Relaxed structures: P63/mmc Ti(0001) on F-43m BAs(111)A

16 cells of Ti(0001) on 12 of BAs(111)A, with [2-1-10] along [2-1-1]; the film is strained by −0.1% and −0.1% in the plane and +0.1% along its normal. The learned potential PET-MAD placed the film on the substrate, for up to three pairs of terminations. DFT then relaxed up to 6 Å on each side of the interface, with the rest of the substrate held and the rest of the film rigid, and the same atoms of each slab alone.

The interface (As96B96Ti80), relaxed in r2SCAN+rVV10:
272
Lattice="10.1409 5.8548 0 -10.1409 5.8548 0 0 0 44.8" pbc="T T F"
B -0.001 1.955 6.644
B -3.381 7.81 6.644
B 3.38 7.81 6.644
As -3.376 3.907 7.112
As 3.384 3.907 7.112
As 0.004 9.762 7.112
As -1.651 0.999 7.393
As 1.657 1.001 7.398
As 0.003 3.866 7.4
As -5.031 6.854 7.393
As -1.723 6.856 7.398
As 1.73 6.854 7.393
As 5.038 6.856 7.398
As -3.378 9.721 7.4
As 3.383 9.721 7.4
B -3.377 2.045 7.994
B 3.383 2.045 7.994
B -4.987 4.835 7.994
B -1.767 4.836 7.995
B 1.773 4.835 7.994
B 4.994 4.836 7.995
B 0.003 7.9 7.994
B -1.607 10.69 7.994
B 1.613 10.69 7.995
B 0.006 1.957 8.397
B -3.374 7.812 8.397
B 3.386 7.812 8.397
As -3.377 1.963 10.126
As 3.384 1.963 10.126
As -5.061 4.877 10.126
As -1.695 4.878 10.127
As 1.699 4.877 10.126
As 5.066 4.878 10.127
As 0.004 7.818 10.126
As -1.681 10.732 10.126
As 1.685 10.733 10.127
As 0.002 1.953 10.336
As -3.379 7.808 10.336
As 3.382 7.808 10.336
B -6.759 5.855 10.828
B 0.001 5.855 10.828
B 6.762 5.855 10.828
B -5.045 2.942 10.873
B -1.713 2.944 10.874
B 1.716 2.942 10.873
B 5.047 2.944 10.874
B -3.379 5.826 10.874
B 3.382 5.826 10.874
B -1.664 8.797 10.873
B 1.667 8.799 10.874
B 0.002 11.681 10.874
As 0 0 12.931
As -5.07 2.927 12.931
As -1.69 2.927 12.931
As 1.69 2.927 12.931
As 5.07 2.927 12.931
As -6.761 5.855 12.931
As -3.38 5.855 12.931
As 0 5.855 12.931
As 3.38 5.855 12.931
As 6.761 5.855 12.931
As -1.69 8.782 12.931
As 1.69 8.782 12.931
B -1.69 0.976 13.621
B 1.69 0.976 13.621
B -6.761 3.903 13.621
B -3.38 3.903 13.621
B 0 3.903 13.621
B 3.38 3.903 13.621
B 6.761 3.903 13.621
B -5.07 6.831 13.621
B -1.69 6.831 13.621
B 1.69 6.831 13.621
B 5.07 6.831 13.621
B 0 9.758 13.621
As -1.69 0.976 15.691
As 1.69 0.976 15.691
As -6.761 3.903 15.691
As -3.38 3.903 15.691
As 0 3.903 15.691
As 3.38 3.903 15.691
As 6.761 3.903 15.691
As -5.07 6.831 15.691
As -1.69 6.831 15.691
As 1.69 6.831 15.691
As 5.07 6.831 15.691
As 0 9.758 15.691
B -3.38 1.952 16.381
B 0 1.952 16.381
B 3.38 1.952 16.381
B -8.451 4.879 16.381
B -5.07 4.879 16.381
B -1.69 4.879 16.381
B 1.69 4.879 16.381
B 5.07 4.879 16.381
B 8.451 4.879 16.381
B -3.38 7.806 16.381
B 0 7.806 16.381
B 3.38 7.806 16.381
As -3.38 1.952 18.451
As 0 1.952 18.451
As 3.38 1.952 18.451
As -8.451 4.879 18.451
As -5.07 4.879 18.451
As -1.69 4.879 18.451
As 1.69 4.879 18.451
As 5.07 4.879 18.451
As 8.451 4.879 18.451
As -3.38 7.806 18.451
As 0 7.806 18.451
As 3.38 7.806 18.451
B 0 0 19.141
B -5.07 2.927 19.141
B -1.69 2.927 19.141
B 1.69 2.927 19.141
B 5.07 2.927 19.141
B -6.761 5.855 19.141
B -3.38 5.855 19.141
B 0 5.855 19.141
B 3.38 5.855 19.141
B 6.761 5.855 19.141
B -1.69 8.782 19.141
B 1.69 8.782 19.141
As 0 0 21.211
As -5.07 2.927 21.211
As -1.69 2.927 21.211
As 1.69 2.927 21.211
As 5.07 2.927 21.211
As -6.761 5.855 21.211
As -3.38 5.855 21.211
As 0 5.855 21.211
As 3.38 5.855 21.211
As 6.761 5.855 21.211
As -1.69 8.782 21.211
As 1.69 8.782 21.211
B -1.69 0.976 21.901
B 1.69 0.976 21.901
B -6.761 3.903 21.901
B -3.38 3.903 21.901
B 0 3.903 21.901
B 3.38 3.903 21.901
B 6.761 3.903 21.901
B -5.07 6.831 21.901
B -1.69 6.831 21.901
B 1.69 6.831 21.901
B 5.07 6.831 21.901
B 0 9.758 21.901
As 1.685 0.993 23.956
As -6.76 3.905 23.989
As -3.378 3.927 23.972
As 0.004 3.9 23.997
As 3.4 3.9 23.962
As -5.083 6.815 23.96
As -1.677 6.812 23.965
As 1.697 6.85 23.96
As 5.049 6.819 23.975
As 8.471 6.817 23.975
As -3.382 9.753 24.003
As -0.021 9.755 23.96
B -3.38 1.953 24.513
B -8.478 4.896 24.558
B 1.723 4.898 24.571
B -3.381 7.763 24.581
B 0 7.807 24.648
B 0.013 1.948 24.705
B 3.38 1.951 24.655
B -5.076 4.887 24.697
B -1.678 4.88 24.711
B 5.066 4.87 24.709
B 3.369 7.815 24.707
B -1.691 10.723 24.715
As -3.383 1.959 26.502
As -8.616 4.984 26.571
As 1.862 4.984 26.59
As -3.385 7.603 26.606
As -0.001 7.812 26.75
As 0.018 1.953 26.828
As 3.376 1.956 26.772
As -5.083 4.892 26.815
As 5.069 4.87 26.837
As 3.356 7.814 26.845
As -1.676 4.89 26.853
As -1.679 10.723 26.859
B -6.946 5.74 27.341
B -1.798 2.831 27.39
B -4.948 2.877 27.376
B 1.69 3.153 27.353
B 0.208 5.786 27.353
B 6.745 6.011 27.394
B -1.858 8.634 27.36
B -4.891 8.673 27.358
B 1.647 9.014 27.35
Ti -0.859 0.514 28.799
Ti -3.404 5.022 28.77
Ti 4.153 6.312 28.786
Ti 1.684 1.912 29.12
Ti -3.412 1.984 29.123
Ti 4.134 3.445 29.107
Ti 1.584 4.843 29.121
Ti -8.376 4.855 29.108
Ti -5.893 6.429 29.094
Ti -0.897 6.379 29.103
Ti 1.702 7.795 29.119
Ti -3.389 7.942 29.133
Ti -0.833 9.338 29.117
Ti 4.159 9.235 29.228
Ti -0.915 3.538 29.254
Ti 6.823 4.899 29.262
Ti -0.046 10.844 31.245
Ti -0.026 1.937 31.318
Ti -2.671 3.497 31.344
Ti -5.048 4.94 31.303
Ti 4.993 4.934 31.31
Ti -2.585 6.319 31.258
Ti 2.577 6.369 31.258
Ti 5.047 7.726 31.335
Ti 2.482 3.424 31.37
Ti -0.004 4.976 31.414
Ti -7.59 6.359 31.363
Ti 7.674 6.448 31.35
Ti -0.025 7.838 31.4
Ti -5.095 7.879 31.364
Ti -2.512 9.261 31.424
Ti 2.452 9.298 31.411
Ti -0.869 0.523 33.665
Ti -3.404 1.987 33.665
Ti 1.666 1.987 33.665
Ti -5.939 3.451 33.665
Ti -0.869 3.451 33.665
Ti 4.202 3.451 33.665
Ti -8.475 4.915 33.665
Ti -3.404 4.915 33.665
Ti 1.666 4.915 33.665
Ti 6.737 4.915 33.665
Ti -5.939 6.378 33.665
Ti -0.869 6.378 33.665
Ti 4.202 6.378 33.665
Ti -3.404 7.842 33.665
Ti 1.666 7.842 33.665
Ti -0.869 9.306 33.665
Ti -0.025 1.983 36.023
Ti -2.56 3.446 36.023
Ti 2.51 3.446 36.023
Ti -5.095 4.91 36.023
Ti -0.025 4.91 36.023
Ti 5.046 4.91 36.023
Ti -7.63 6.374 36.023
Ti -2.56 6.374 36.023
Ti 2.511 6.374 36.023
Ti 7.581 6.374 36.023
Ti -5.095 7.838 36.023
Ti -0.025 7.838 36.023
Ti 5.046 7.838 36.023
Ti -2.56 9.301 36.023
Ti 2.511 9.301 36.023
Ti -0.025 10.765 36.023
Ti -0.872 0.518 38.196
Ti -3.407 1.982 38.196
Ti 1.663 1.982 38.196
Ti -5.942 3.445 38.196
Ti -0.872 3.445 38.196
Ti 4.198 3.445 38.196
Ti -8.478 4.909 38.196
Ti -3.407 4.909 38.196
Ti 1.663 4.909 38.196
Ti 6.734 4.909 38.196
Ti -5.942 6.373 38.196
Ti -0.872 6.373 38.196
Ti 4.198 6.373 38.196
Ti -3.407 7.837 38.196
Ti 1.663 7.837 38.196
Ti -0.872 9.3 38.196

The strained slab of P63/mmc Ti(0001) alone (Ti80), relaxed in r2SCAN+rVV10:
80
Lattice="10.1409 5.8548 0 -10.1409 5.8548 0 0 0 22.4" pbc="T T F"
Ti -0.856 0.519 6.687
Ti -3.387 1.982 6.691
Ti 1.685 1.982 6.689
Ti -5.929 3.444 6.686
Ti -0.855 3.445 6.685
Ti 4.217 3.444 6.688
Ti -8.457 4.907 6.691
Ti -3.385 4.91 6.689
Ti 1.685 4.907 6.69
Ti 6.756 4.909 6.69
Ti -5.927 6.375 6.686
Ti -0.856 6.37 6.689
Ti 4.216 6.373 6.687
Ti -3.385 7.834 6.689
Ti 1.686 7.837 6.688
Ti -0.856 9.3 6.686
Ti -0.019 1.982 8.835
Ti -2.553 3.446 8.838
Ti 2.517 3.445 8.837
Ti -5.09 4.908 8.832
Ti -0.018 4.907 8.835
Ti 5.052 4.909 8.835
Ti -7.625 6.373 8.838
Ti -2.554 6.372 8.839
Ti 2.516 6.372 8.837
Ti 7.587 6.373 8.838
Ti -5.088 7.835 8.836
Ti -0.018 7.837 8.834
Ti 5.051 7.837 8.835
Ti -2.554 9.299 8.838
Ti 2.516 9.299 8.84
Ti -0.021 10.764 8.834
Ti -0.862 0.518 11.202
Ti -3.397 1.982 11.202
Ti 1.673 1.982 11.202
Ti -5.932 3.446 11.202
Ti -0.862 3.446 11.202
Ti 4.209 3.446 11.202
Ti -8.467 4.909 11.202
Ti -3.397 4.909 11.202
Ti 1.674 4.909 11.202
Ti 6.744 4.909 11.202
Ti -5.932 6.373 11.202
Ti -0.862 6.373 11.202
Ti 4.209 6.373 11.202
Ti -3.397 7.837 11.202
Ti 1.674 7.837 11.202
Ti -0.862 9.3 11.202
Ti -0.018 1.977 13.56
Ti -2.553 3.441 13.56
Ti 2.518 3.441 13.56
Ti -5.088 4.905 13.56
Ti -0.018 4.905 13.56
Ti 5.053 4.905 13.56
Ti -7.623 6.369 13.56
Ti -2.553 6.369 13.56
Ti 2.518 6.369 13.56
Ti 7.588 6.369 13.56
Ti -5.088 7.832 13.56
Ti -0.018 7.832 13.56
Ti 5.053 7.832 13.56
Ti -2.553 9.296 13.56
Ti 2.518 9.296 13.56
Ti -0.018 10.76 13.56
Ti -0.865 0.513 15.733
Ti -3.4 1.976 15.733
Ti 1.67 1.976 15.733
Ti -5.935 3.44 15.733
Ti -0.865 3.44 15.733
Ti 4.205 3.44 15.733
Ti -8.471 4.904 15.733
Ti -3.4 4.904 15.733
Ti 1.67 4.904 15.733
Ti 6.741 4.904 15.733
Ti -5.935 6.367 15.733
Ti -0.865 6.367 15.733
Ti 4.205 6.367 15.733
Ti -3.4 7.831 15.733
Ti 1.67 7.831 15.733
Ti -0.865 9.295 15.733
